Relaxed surfaces of CuAl2Rh3 (P-3m1)

Miller indices refer to the conventional cell with roughly a = 4.2 Å, c = 5.1 Å. A slab's termination, or an adsorbate's site, needn't be the most stable one. Unless it was free, the lattice is the bulk crystal's, which may come from another functional.

A (11-20) slab (8 Al, 4 Cu and 12 Rh atoms), relaxed in RPBE:
24
Lattice="5.2302 0 0 0 7.3624 0 0 0 20.716" pbc="T T F"
Cu 0 0 7.07
Al 3.624 2.424 7.206
Rh 1.01 2.453 7.206
Al 1.606 4.939 7.206
Rh 4.22 4.909 7.206
Rh 2.615 0 7.279
Cu 0 3.681 9.237
Al 1.705 1.234 9.313
Rh 4.361 1.206 9.314
Rh 2.615 3.681 9.31
Al 3.525 6.128 9.313
Rh 0.869 6.156 9.314
Rh 2.615 0 11.406
Al 3.525 2.447 11.403
Rh 0.869 2.475 11.402
Al 1.705 4.915 11.403
Rh 4.361 4.888 11.402
Cu 0 0 11.479
Rh 2.615 3.681 13.437
Rh 4.22 1.228 13.51
Al 1.606 1.258 13.51
Rh 1.01 6.134 13.51
Al 3.624 6.105 13.51
Cu 0 3.681 13.646

A (11-20) slab with H added as an adsorbate (8 Al, 4 Cu, 1 H and 12 Rh atoms), relaxed in RPBE with the first 12 atoms held:
25
Lattice="5.2302 0 0 0 7.3624 0 0 0 20.716" pbc="T T F"
Cu 0 0 5.82
Rh 2.615 0 6.029
Al 3.624 2.424 5.956
Rh 1.01 2.453 5.956
Al 1.606 4.939 5.956
Rh 4.22 4.909 5.956
Cu 0 3.681 7.987
Al 1.705 1.234 8.063
Rh 4.361 1.206 8.064
Rh 2.615 3.681 8.06
Al 3.525 6.128 8.063
Rh 0.869 6.156 8.064
Rh 2.622 0.002 10.148
Cu 0.002 0.007 10.224
Rh 0.881 2.481 10.158
Al 3.525 2.451 10.164
Al 1.71 4.912 10.15
Rh 4.359 4.886 10.153
Rh 1.01 6.136 12.242
Rh 4.25 1.24 12.283
Al 1.635 1.254 12.255
Rh 2.628 3.694 12.25
Al 3.624 6.115 12.253
Cu 0.02 3.699 12.43
H 3.897 2.746 13.179

A (11-20) slab with H added as an adsorbate (8 Al, 4 Cu, 1 H and 12 Rh atoms), relaxed in RPBE with the first 12 atoms held:
25
Lattice="5.2302 0 0 0 7.3624 0 0 0 20.716" pbc="T T F"
Cu 0 0 5.82
Rh 2.615 0 6.029
Al 3.624 2.424 5.956
Rh 1.01 2.453 5.956
Al 1.606 4.939 5.956
Rh 4.22 4.909 5.956
Cu 0 3.681 7.987
Al 1.705 1.234 8.063
Rh 4.361 1.206 8.064
Rh 2.615 3.681 8.06
Al 3.525 6.128 8.063
Rh 0.869 6.156 8.064
Al 1.696 4.92 10.149
Rh 2.615 0 10.167
Al 3.538 2.444 10.152
Rh 0.871 2.474 10.151
Rh 4.359 4.889 10.153
Cu 5.228 7.36 10.238
Al 1.644 1.285 12.235
Rh 2.608 3.683 12.178
Al 3.599 6.084 12.246
Rh 4.241 1.202 12.338
Rh 0.996 6.159 12.342
Cu 5.224 3.688 12.393
H 0.202 0.16 13.186

A (11-20) slab with OH added as an adsorbate (8 Al, 4 Cu, 1 H, 1 O and 12 Rh atoms), relaxed in RPBE with the first 12 atoms held:
26
Lattice="5.2302 0 0 0 7.3624 0 0 0 20.716" pbc="T T F"
Cu 0 0 5.82
Rh 2.615 0 6.029
Al 3.624 2.424 5.956
Rh 1.01 2.453 5.956
Al 1.606 4.939 5.956
Rh 4.22 4.909 5.956
Cu 0 3.681 7.987
Al 1.705 1.234 8.063
Rh 4.361 1.206 8.064
Rh 2.615 3.681 8.06
Al 3.525 6.128 8.063
Rh 0.869 6.156 8.064
Al 3.545 2.444 10.149
Al 1.703 4.913 10.118
Rh 4.361 4.89 10.121
Rh 2.606 0.013 10.179
Cu 5.219 0.019 10.231
Rh 0.895 2.457 10.2
Rh 2.666 3.776 12.141
Rh 0.998 6.105 12.204
Al 3.647 6.145 12.22
Rh 4.28 1.308 12.268
Al 1.574 1.246 12.425
Cu 0.024 3.719 12.39
O 2.631 1.239 13.937
H 2.661 2.032 14.499

A (11-20) slab with OH added as an adsorbate (8 Al, 4 Cu, 1 H, 1 O and 12 Rh atoms), relaxed in RPBE with the first 12 atoms held:
26
Lattice="5.2302 0 0 0 7.3624 0 0 0 20.716" pbc="T T F"
Cu 0 0 5.82
Rh 2.615 0 6.029
Al 3.624 2.424 5.956
Rh 1.01 2.453 5.956
Al 1.606 4.939 5.956
Rh 4.22 4.909 5.956
Cu 0 3.681 7.987
Al 1.705 1.234 8.063
Rh 4.361 1.206 8.064
Rh 2.615 3.681 8.06
Al 3.525 6.128 8.063
Rh 0.869 6.156 8.064
Rh 0.868 2.469 10.117
Al 3.521 2.45 10.125
Al 1.688 4.913 10.146
Rh 4.332 4.904 10.201
Cu 0.011 7.341 10.237
Rh 2.622 7.348 10.171
Al 1.57 1.209 12.213
Rh 4.218 1.255 12.214
Rh 2.528 3.574 12.15
Rh 0.971 6.051 12.272
Cu 5.184 3.64 12.372
Al 3.682 6.133 12.397
O 2.651 5.85 13.891
H 2.605 6.527 14.586

A (11-20) slab with OH added as an adsorbate (8 Al, 4 Cu, 1 H, 1 O and 12 Rh atoms), relaxed in RPBE with the first 12 atoms held:
26
Lattice="5.2302 0 0 0 7.3624 0 0 0 20.716" pbc="T T F"
Cu 0 0 5.82
Rh 2.615 0 6.029
Al 3.624 2.424 5.956
Rh 1.01 2.453 5.956
Al 1.606 4.939 5.956
Rh 4.22 4.909 5.956
Cu 0 3.681 7.987
Al 1.705 1.234 8.063
Rh 4.361 1.206 8.064
Rh 2.615 3.681 8.06
Al 3.525 6.128 8.063
Rh 0.869 6.156 8.064
Al 3.529 2.462 10.137
Al 1.7 4.901 10.135
Cu 0.002 0 10.163
Rh 2.617 0.001 10.204
Rh 0.884 2.463 10.178
Rh 4.343 4.899 10.175
Rh 4.414 1.287 12.172
Rh 2.614 3.686 12.183
Rh 0.828 6.08 12.17
Al 1.721 1.232 12.344
Al 3.515 6.134 12.347
Cu 5.229 3.685 12.451
O 2.656 0.031 13.662
H 2.692 0.057 14.637

A (10-12) slab (8 Al, 4 Cu and 12 Rh atoms), relaxed in RPBE:
24
Lattice="4.2507 0 0 0 9.031 0 0 0 20.8335" pbc="T T F"
Cu 2.125 6.047 7.138
Al 2.125 9.006 7.207
Rh 0 1.496 7.261
Al 2.125 3.08 7.293
Rh 0 4.558 7.278
Rh 0 7.552 7.324
Rh 2.125 1.498 9.338
Cu 0 3.038 9.338
Al 0 6.006 9.322
Al 0 0.051 9.39
Rh 2.125 4.575 9.399
Rh 2.125 7.537 9.352
Al 2.125 3.006 11.444
Rh 0 7.513 11.435
Cu 2.125 0.019 11.495
Rh 0 1.559 11.495
Rh 0 4.551 11.481
Al 2.125 6.082 11.511
Rh 2.125 4.536 13.51
Al 0 9.008 13.541
Rh 2.125 1.561 13.572
Al 0 3.082 13.626
Rh 2.125 7.53 13.556
Cu 0 6.041 13.696

A (10-12) slab with H added as an adsorbate (16 Al, 8 Cu, 1 H and 24 Rh atoms), relaxed in RPBE with the first 24 atoms held:
49
Lattice="8.5013 0 0 0 9.031 0 0 0 20.8335" pbc="T T F"
Cu 2.125 6.047 5.888
Cu 6.376 6.047 5.888
Rh 0 1.496 6.011
Rh 4.251 1.496 6.011
Al 2.125 3.08 6.043
Al 6.376 3.08 6.043
Rh 0 4.558 6.028
Rh 4.251 4.558 6.028
Al 2.125 9.006 5.957
Al 6.376 9.006 5.957
Rh 0 7.552 6.074
Rh 4.251 7.552 6.074
Al 0 0.051 8.14
Al 4.251 0.051 8.14
Rh 2.125 1.498 8.088
Rh 6.376 1.498 8.088
Cu 0 3.038 8.088
Cu 4.251 3.038 8.088
Rh 2.125 4.575 8.149
Rh 6.376 4.575 8.149
Al 0 6.006 8.072
Al 4.251 6.006 8.072
Rh 2.125 7.537 8.102
Rh 6.376 7.537 8.102
Cu 2.124 0.018 10.237
Cu 6.375 0.02 10.24
Rh 4.25 1.558 10.235
Rh 8.499 1.558 10.241
Al 2.121 3.013 10.182
Al 6.375 3.006 10.188
Rh 0 4.554 10.239
Rh 4.246 4.552 10.235
Rh 0 7.514 10.192
Rh 4.248 7.514 10.187
Al 2.127 6.078 10.287
Al 6.376 6.084 10.267
Rh 2.127 1.574 12.301
Rh 6.374 1.565 12.316
Rh 2.127 4.516 12.331
Rh 6.37 4.531 12.253
Rh 6.372 7.545 12.304
Rh 2.118 7.565 12.342
Al 4.258 9.023 12.29
Al 8.491 9.021 12.296
Al 4.256 3.075 12.378
Al 8.494 3.08 12.382
Cu 8.49 6.046 12.482
Cu 4.249 6.05 12.452
H 1.721 6.075 13.214

A (10-12) slab with H added as an adsorbate (16 Al, 8 Cu, 1 H and 24 Rh atoms), relaxed in RPBE with the first 24 atoms held:
49
Lattice="8.5013 0 0 0 9.031 0 0 0 20.8335" pbc="T T F"
Cu 2.125 6.047 5.888
Cu 6.376 6.047 5.888
Rh 0 1.496 6.011
Rh 4.251 1.496 6.011
Al 2.125 3.08 6.043
Al 6.376 3.08 6.043
Rh 0 4.558 6.028
Rh 4.251 4.558 6.028
Al 2.125 9.006 5.957
Al 6.376 9.006 5.957
Rh 0 7.552 6.074
Rh 4.251 7.552 6.074
Al 0 0.051 8.14
Al 4.251 0.051 8.14
Rh 2.125 1.498 8.088
Rh 6.376 1.498 8.088
Cu 0 3.038 8.088
Cu 4.251 3.038 8.088
Rh 2.125 4.575 8.149
Rh 6.376 4.575 8.149
Al 0 6.006 8.072
Al 4.251 6.006 8.072
Rh 2.125 7.537 8.102
Rh 6.376 7.537 8.102
Cu 2.125 0.027 10.249
Cu 6.376 0.018 10.238
Rh 0.002 1.555 10.247
Rh 4.249 1.555 10.247
Al 2.125 3.01 10.204
Al 6.376 3.007 10.191
Rh 0.006 4.553 10.239
Rh 4.244 4.553 10.239
Rh 0.001 7.514 10.179
Rh 4.249 7.514 10.179
Al 2.125 6.075 10.271
Al 6.376 6.082 10.261
Rh 6.376 1.545 12.317
Rh 2.125 4.494 12.339
Rh 6.376 4.536 12.261
Rh 2.125 7.533 12.303
Rh 6.376 7.535 12.302
Al 0.001 8.994 12.292
Al 4.25 8.994 12.292
Rh 2.125 1.577 12.365
Al 4.278 3.074 12.367
Al 8.474 3.074 12.367
Cu 0 6.047 12.443
Cu 4.25 6.047 12.443
H 2.125 3.001 13.381

A (10-12) slab with OH added as an adsorbate (16 Al, 8 Cu, 1 H, 1 O and 24 Rh atoms), relaxed in RPBE with the first 24 atoms held:
50
Lattice="8.5013 0 0 0 9.031 0 0 0 20.8335" pbc="T T F"
Cu 2.125 6.047 5.888
Cu 6.376 6.047 5.888
Rh 0 1.496 6.011
Rh 4.251 1.496 6.011
Al 2.125 3.08 6.043
Al 6.376 3.08 6.043
Rh 0 4.558 6.028
Rh 4.251 4.558 6.028
Al 2.125 9.006 5.957
Al 6.376 9.006 5.957
Rh 0 7.552 6.074
Rh 4.251 7.552 6.074
Al 0 0.051 8.14
Al 4.251 0.051 8.14
Rh 2.125 1.498 8.088
Rh 6.376 1.498 8.088
Cu 0 3.038 8.088
Cu 4.251 3.038 8.088
Rh 2.125 4.575 8.149
Rh 6.376 4.575 8.149
Al 0 6.006 8.072
Al 4.251 6.006 8.072
Rh 2.125 7.537 8.102
Rh 6.376 7.537 8.102
Cu 2.129 0.02 10.232
Cu 6.373 0.02 10.232
Rh 0 1.562 10.231
Al 2.127 3.012 10.183
Al 6.374 3.012 10.183
Rh 4.251 4.543 10.241
Rh 0 4.56 10.223
Rh 0 7.507 10.178
Rh 4.251 7.52 10.199
Rh 4.251 1.558 10.304
Al 2.134 6.083 10.258
Al 6.368 6.083 10.258
Rh 1.962 1.568 12.291
Rh 6.54 1.568 12.292
Rh 2.141 4.535 12.259
Rh 6.362 4.535 12.258
Rh 2.14 7.538 12.298
Rh 6.363 7.538 12.298
Al 0.001 8.956 12.287
Al 4.251 0.003 12.356
Al 4.251 3.073 12.42
Al 0 3.15 12.391
Cu 0.001 6.047 12.434
Cu 4.251 6.045 12.461
O 4.252 1.544 13.672
H 4.25 1.544 14.647

A (10-12) slab with OH added as an adsorbate (16 Al, 8 Cu, 1 H, 1 O and 24 Rh atoms), relaxed in RPBE with the first 24 atoms held:
50
Lattice="8.5013 0 0 0 9.031 0 0 0 20.8335" pbc="T T F"
Cu 2.125 6.047 5.888
Cu 6.376 6.047 5.888
Rh 0 1.496 6.011
Rh 4.251 1.496 6.011
Al 2.125 3.08 6.043
Al 6.376 3.08 6.043
Rh 0 4.558 6.028
Rh 4.251 4.558 6.028
Al 2.125 9.006 5.957
Al 6.376 9.006 5.957
Rh 0 7.552 6.074
Rh 4.251 7.552 6.074
Al 0 0.051 8.14
Al 4.251 0.051 8.14
Rh 2.125 1.498 8.088
Rh 6.376 1.498 8.088
Cu 0 3.038 8.088
Cu 4.251 3.038 8.088
Rh 2.125 4.575 8.149
Rh 6.376 4.575 8.149
Al 0 6.006 8.072
Al 4.251 6.006 8.072
Rh 2.125 7.537 8.102
Rh 6.376 7.537 8.102
Cu 2.117 0.023 10.229
Rh 4.257 1.558 10.232
Al 2.123 3.009 10.191
Al 6.371 3.003 10.194
Rh 4.246 4.555 10.217
Al 6.375 6.091 10.245
Rh 4.249 7.517 10.182
Rh 8.498 7.508 10.172
Cu 6.379 0.034 10.255
Rh 8.495 1.577 10.306
Rh 8.495 4.533 10.257
Al 2.119 6.08 10.253
Rh 6.337 4.569 12.22
Rh 2.186 1.543 12.301
Rh 6.252 1.605 12.348
Rh 2.127 4.55 12.258
Rh 2.119 7.537 12.293
Rh 6.382 7.526 12.304
Al 4.265 8.998 12.288
Al 8.5 8.974 12.26
Al 4.219 3.108 12.365
Cu 8.499 6.04 12.448
Cu 4.236 6.062 12.438
Al 0.038 3.106 12.491
O 7.87 2.211 13.958
H 7.47 2.706 14.692
